Relaxed surfaces of MgPt2 (Fd-3m)

Miller indices refer to the conventional cell with roughly a = 7.4 Å. A slab's termination, or an adsorbate's site, needn't be the most stable one. Unless it was free, the lattice is the bulk crystal's, which may come from another functional.

A (311) slab (20 Mg and 40 Pt atoms), relaxed in r2SCAN with the first 18 atoms held:
60
Lattice="5.2657 0 0 0 17.4643 0 0 0 25.5465" pbc="T T F"
Mg 3.949 0.397 10.809
Mg 1.316 9.129 10.809
Pt 1.316 4.366 11.651
Pt 3.949 13.098 11.651
Mg 3.949 8.335 12.493
Mg 1.316 17.067 12.493
Pt 0 2.381 12.773
Pt 2.633 2.381 12.773
Pt 1.316 6.748 12.773
Pt 0 11.114 12.773
Pt 2.633 11.114 12.773
Pt 3.949 15.48 12.773
Mg 3.949 5.16 13.054
Mg 1.316 13.892 13.054
Pt 3.949 0.397 13.896
Pt 1.316 9.129 13.896
Mg 1.316 4.366 14.738
Mg 3.949 13.098 14.738
Pt 3.949 3.271 8.008
Mg 3.949 16.146 8.214
Pt 3.949 5.785 8.329
Mg 1.316 7.326 8.277
Pt 2.635 1.051 8.433
Pt 5.264 1.051 8.433
Pt 0.043 10.743 8.399
Pt 2.59 10.743 8.399
Pt 1.316 13.435 8.408
Pt 1.316 16.206 8.449
Mg 1.316 3.94 8.717
Mg 3.949 12.992 8.939
Pt 3.949 8.441 8.986
Mg 3.949 3.655 10.512
Pt 2.652 6.509 10.514
Pt 5.246 6.509 10.514
Mg 1.316 12.115 10.534
Pt 0.029 15.071 10.454
Pt 2.604 15.071 10.454
Pt 1.316 1.703 10.59
Pt 3.949 10.532 10.604
Pt 3.949 2.963 14.943
Mg 1.316 1.38 15.013
Pt 2.652 6.987 15.033
Pt 5.246 6.987 15.033
Mg 3.949 9.84 15.034
Pt 1.316 11.792 14.956
Pt 0.029 15.888 15.093
Pt 2.604 15.888 15.093
Mg 3.949 0.503 16.607
Pt 3.949 5.054 16.561
Mg 1.316 9.555 16.83
Pt 1.316 0.06 17.139
Pt 0.043 2.752 17.148
Pt 2.59 2.752 17.148
Pt 2.635 12.444 17.114
Pt 5.264 12.444 17.114
Pt 1.316 14.753 17.097
Pt 3.949 7.71 17.217
Mg 1.316 6.169 17.269
Mg 3.949 14.814 17.332
Pt 3.949 10.224 17.538

A (311) slab (10 Mg and 20 Pt atoms), relaxed in r2SCAN with the first 11 atoms held:
30
Lattice="5.2657 0 0 -2.6328 8.7322 0 0 0 24.7045" pbc="T T F"
Pt -1.316 8.335 10.809
Mg 3.949 3.572 11.651
Pt 1.316 1.985 11.931
Pt 0 6.351 11.931
Pt 2.633 6.351 11.931
Mg 3.949 0.397 12.212
Pt 1.316 4.366 13.054
Mg -1.316 8.335 13.896
Pt 0 2.381 14.177
Pt 2.633 2.381 14.177
Pt 1.316 6.748 14.177
Mg 1.307 3.268 7.553
Pt 0.036 5.963 7.56
Pt 2.582 5.963 7.565
Pt 1.312 8.633 7.686
Mg -1.321 8.31 8.12
Pt 3.941 3.654 8.232
Pt -0.028 1.682 9.516
Pt 2.643 1.684 9.508
Mg 1.314 7.237 9.713
Pt -1.317 5.757 9.774
Mg 1.317 4.263 10.265
Mg -1.32 5.145 14.505
Pt 3.944 0.406 15.307
Mg 1.31 4.505 16.274
Mg 1.314 1.18 16.429
Pt 3.953 2.774 16.426
Pt -0.026 7.18 16.368
Pt 2.653 7.189 16.372
Pt -1.327 5.121 17.199

A (111) slab (16 Mg and 32 Pt atoms), relaxed in r2SCAN with the first 26 atoms held:
48
Lattice="5.2657 0 0 0 9.1204 0 0 0 31.5177" pbc="T T F"
Mg 1.316 3.8 11.459
Mg 3.949 8.36 11.459
Pt 1.316 0.76 11.997
Pt 3.949 5.32 11.997
Mg 3.949 2.28 12.534
Mg 1.316 6.84 12.534
Pt 0 0 14.147
Pt 2.633 0 14.147
Pt 1.316 2.28 14.147
Pt 0 4.56 14.147
Pt 2.633 4.56 14.147
Pt 3.949 6.84 14.147
Mg 3.949 2.28 15.759
Mg 1.316 6.84 15.759
Pt 1.316 3.8 16.296
Pt 3.949 8.36 16.296
Mg 1.316 0.76 16.834
Mg 3.949 5.32 16.834
Pt 3.949 0.76 18.446
Pt 0 3.04 18.446
Pt 2.633 3.04 18.446
Pt 1.316 5.32 18.446
Pt 0 7.6 18.446
Pt 2.633 7.6 18.446
Mg 1.316 0.76 20.058
Mg 3.949 5.32 20.058
Mg 1.316 0.389 7.482
Pt 3.949 1.274 7.493
Pt 1.316 6.913 7.649
Mg 3.949 7.826 8.149
Mg 1.316 3.544 8.575
Pt 0.015 5.79 9.744
Pt 2.618 5.79 9.744
Pt 0.001 1.291 9.791
Pt 2.631 1.291 9.791
Pt 3.949 3.523 9.949
Pt 1.316 8.068 10.055
Pt 3.949 2.252 20.58
Pt 1.316 6.908 20.624
Mg 3.949 8.393 20.853
Mg 1.316 3.521 21.91
Pt 2.635 1.137 22.61
Pt 5.263 1.137 22.61
Pt 2.666 5.824 22.62
Pt 5.232 5.824 22.62
Pt 3.949 3.536 22.802
Pt 1.316 8.062 23.003
Mg 3.949 8.042 23.809

A (110) slab (10 Mg and 20 Pt atoms), relaxed in r2SCAN with the first 12 atoms held:
30
Lattice="5.2657 0 0 0 7.4468 0 0 0 26.1678" pbc="T T F"
Mg 1.316 0.931 11.109
Pt 0 3.723 11.109
Pt 2.633 3.723 11.109
Mg 3.949 6.516 11.109
Pt 3.949 1.862 12.426
Pt 1.316 5.585 12.426
Pt 0 0 13.742
Pt 2.633 0 13.742
Mg 1.316 2.793 13.742
Mg 3.949 4.654 13.742
Pt 3.949 1.862 15.059
Pt 1.316 5.585 15.059
Pt 3.949 2.25 7.371
Pt 1.316 5.197 7.371
Mg 1.316 2.653 8.229
Mg 3.949 4.794 8.229
Pt 0 0 8.4
Pt 2.633 0 8.4
Pt 3.949 1.757 9.879
Pt 1.316 5.69 9.879
Mg 1.316 0.852 16.12
Mg 3.949 6.595 16.12
Pt 0 3.723 16.29
Pt 2.633 3.723 16.29
Pt 3.949 2.201 18.037
Pt 1.316 5.245 18.037
Pt 0 0 18.352
Pt 2.633 0 18.352
Mg 1.316 2.603 18.653
Mg 3.949 4.843 18.653

A (100) slab (16 Mg and 32 Pt atoms), relaxed in r2SCAN with the first 22 atoms held:
48
Lattice="7.4468 0 0 0 7.4468 0 0 0 29.2136" pbc="T T F"
Pt 0 0 11.814
Pt 5.585 1.862 11.814
Pt 3.723 3.723 11.814
Pt 1.862 5.585 11.814
Mg 0.931 2.793 12.745
Mg 4.654 6.516 12.745
Pt 1.862 0 13.676
Pt 3.723 1.862 13.676
Pt 5.585 3.723 13.676
Pt 0 5.585 13.676
Mg 6.516 0.931 14.607
Mg 2.793 4.654 14.607
Pt 3.723 0 15.538
Pt 1.862 1.862 15.538
Pt 0 3.723 15.538
Pt 5.585 5.585 15.538
Mg 4.654 2.793 16.469
Mg 0.931 6.516 16.469
Pt 5.585 0 17.399
Pt 0 1.862 17.399
Pt 1.862 3.723 17.399
Pt 3.723 5.585 17.399
Mg 6.516 0.931 7.674
Pt 3.88 0.27 8.148
Pt 1.705 1.591 8.148
Pt 7.176 3.567 8.148
Pt 5.855 5.742 8.148
Mg 4.386 3.061 8.699
Mg 1.199 6.248 8.699
Pt 1.866 3.728 9.818
Pt 3.719 5.58 9.818
Pt 0.037 1.898 10.12
Pt 5.548 7.41 10.12
Mg 2.793 0.931 10.728
Mg 6.516 4.654 10.728
Mg 2.793 0.931 18.486
Mg 6.516 4.654 18.486
Pt 3.76 3.687 19.094
Pt 1.825 5.622 19.094
Pt 7.442 0.005 19.395
Pt 5.59 1.857 19.395
Mg 0.663 2.524 20.515
Mg 4.923 6.784 20.515
Pt 3.453 2.018 21.065
Pt 5.429 3.994 21.065
Pt 0.157 5.315 21.065
Pt 2.132 7.29 21.065
Mg 2.793 4.654 21.54

A (211) slab (28 Mg and 56 Pt atoms), relaxed in r2SCAN with the first 32 atoms held:
84
Lattice="5.2657 0 0 0 25.7965 0 0 0 24.9605" pbc="T T F"
Pt 1.316 4.299 10.96
Mg 1.316 9.136 10.96
Pt 3.949 10.749 10.96
Mg 1.316 12.361 10.96
Pt 1.316 17.198 10.96
Mg 1.316 22.034 10.96
Pt 3.949 23.647 10.96
Mg 1.316 25.259 10.96
Pt 0 2.15 11.72
Pt 2.633 2.15 11.72
Pt 0 15.048 11.72
Pt 2.633 15.048 11.72
Pt 3.949 0 12.48
Mg 3.949 4.837 12.48
Pt 1.316 6.449 12.48
Mg 3.949 8.061 12.48
Pt 3.949 12.898 12.48
Mg 3.949 17.735 12.48
Pt 1.316 19.347 12.48
Mg 3.949 20.96 12.48
Pt 0 10.749 13.24
Pt 2.633 10.749 13.24
Pt 0 23.647 13.24
Pt 2.633 23.647 13.24
Mg 1.316 0.537 14
Pt 3.949 2.15 14
Mg 1.316 3.762 14
Pt 1.316 8.599 14
Mg 1.316 13.436 14
Pt 3.949 15.048 14
Mg 1.316 16.66 14
Pt 1.316 21.497 14
Pt 2.655 2.623 7.29
Pt 5.244 2.623 7.29
Pt 1.316 0.169 7.807
Pt 3.949 5.279 7.913
Mg 1.316 7.978 8.117
Pt 3.949 18.667 8.057
Mg 3.949 0.353 8.216
Mg 1.316 4.722 8.316
Mg 1.316 17.671 8.319
Mg 1.316 21.062 8.269
Pt 3.949 8.034 8.454
Pt 1.316 12.599 8.479
Pt 0.044 23.788 8.726
Pt 2.589 23.788 8.726
Pt 0.012 10.315 8.751
Pt 2.621 10.315 8.751
Mg 3.949 13.084 9.327
Pt 3.949 21.56 9.288
Pt 1.316 14.996 9.376
Pt 1.316 2.111 9.489
Mg 3.949 16.39 9.479
Mg 3.949 3.343 9.606
Pt 2.657 6.489 10.145
Pt 5.242 6.489 10.145
Pt 2.635 19.463 10.214
Pt 5.263 19.463 10.214
Pt 2.635 19.232 14.747
Pt 5.263 19.232 14.747
Pt 2.657 6.41 14.815
Pt 5.242 6.41 14.815
Mg 3.949 9.556 15.355
Pt 1.316 10.787 15.471
Mg 3.949 22.305 15.481
Pt 1.316 23.699 15.585
Mg 3.949 25.611 15.633
Pt 3.949 17.135 15.673
Pt 0.012 2.583 16.21
Pt 2.621 2.583 16.21
Pt 0.044 14.906 16.235
Pt 2.589 14.906 16.235
Pt 1.316 0.299 16.481
Pt 3.949 4.865 16.507
Mg 1.316 8.176 16.645
Mg 1.316 21.024 16.642
Mg 3.949 12.546 16.745
Mg 1.316 17.632 16.692
Mg 1.316 4.92 16.844
Pt 3.949 20.028 16.904
Pt 3.949 7.62 17.047
Pt 1.316 12.729 17.154
Pt 2.655 10.276 17.671
Pt 5.244 10.276 17.671

A (331) slab (12 Mg and 24 Pt atoms), relaxed in r2SCAN with the first 14 atoms held:
36
Lattice="5.2657 0 0 2.6328 11.4763 0 0 0 24.3569" pbc="T T F"
Mg 3.949 6.342 10.363
Pt 3.949 11.174 10.577
Mg 1.316 4.53 10.79
Pt 2.633 1.812 11.431
Pt 5.266 1.812 11.431
Pt 6.582 7.55 11.431
Mg 6.582 10.57 12.072
Pt 3.949 3.926 12.285
Mg 3.949 8.758 12.499
Pt 1.316 0.302 13.139
Pt 2.633 6.04 13.139
Pt 5.266 6.04 13.139
Mg 1.316 3.322 13.78
Pt 6.582 8.154 13.994
Pt 3.979 2.391 7.438
Mg 3.875 7.386 7.778
Pt 3.88 10.992 8.037
Pt 5.392 4.706 8.096
Pt 2.757 4.852 8.051
Mg 1.347 2.167 8.429
Mg 3.872 0.126 8.865
Pt 6.581 6.86 8.878
Pt 2.456 9.172 9.618
Pt 5.06 8.936 9.663
Pt 3.956 3.353 9.806
Mg 3.922 1.646 13.981
Pt 5.518 10.359 14.819
Pt 2.866 10.069 14.911
Pt 3.948 4.8 15.009
Mg 4.029 7.581 15.499
Pt 1.359 0.854 15.688
Mg 1.335 5.689 15.807
Pt 5.124 2.883 16.225
Pt 2.49 3.083 16.244
Pt 6.65 8.308 16.52
Mg 4.021 0.453 16.637

A (210) slab (14 Mg and 28 Pt atoms), relaxed in r2SCAN with the first 16 atoms held:
42
Lattice="7.4468 0 0 -3.7234 8.3258 0 0 0 25.9761" pbc="T T F"
Mg 2.793 6.244 10.907
Pt 5.585 0.833 11.323
Pt 0 4.995 11.323
Mg 4.654 3.747 11.739
Pt 0 2.498 12.155
Pt -1.862 6.661 12.155
Mg 2.793 1.249 12.572
Pt 0 0 12.988
Pt 1.862 4.163 12.988
Mg 0.931 7.077 13.404
Pt 5.585 1.665 13.821
Pt 3.723 5.828 13.821
Mg -0.931 4.579 14.237
Pt 3.723 3.33 14.653
Pt -1.862 7.493 14.653
Mg 0.931 2.081 15.069
Pt -1.509 5.135 7.325
Mg -1.018 7.84 7.999
Pt 3.88 6.817 8.102
Pt 1.381 2.327 8.189
Mg 0.868 5.143 8.555
Mg 6.134 2.725 8.668
Pt 3.563 4.22 8.681
Pt 1.954 8.232 8.851
Pt 3.717 1.668 9.501
Pt -1.965 5.687 9.791
Mg 0.713 0.572 10.098
Pt 1.954 3.3 10.55
Pt -0.029 7.498 10.473
Pt 3.778 0.758 15.428
Pt 1.751 4.996 15.425
Mg 2.843 7.843 15.651
Pt -0.159 6.557 16.376
Mg 4.524 5.366 16.726
Pt 4.918 2.665 16.895
Pt -0.254 3.983 16.858
Pt 1.903 0.148 17.23
Pt -0.284 1.495 17.441
Mg 2.34 2.874 17.651
Pt 1.731 5.503 17.944
Mg 4.651 0.146 17.981
Pt 3.447 7.338 18.192
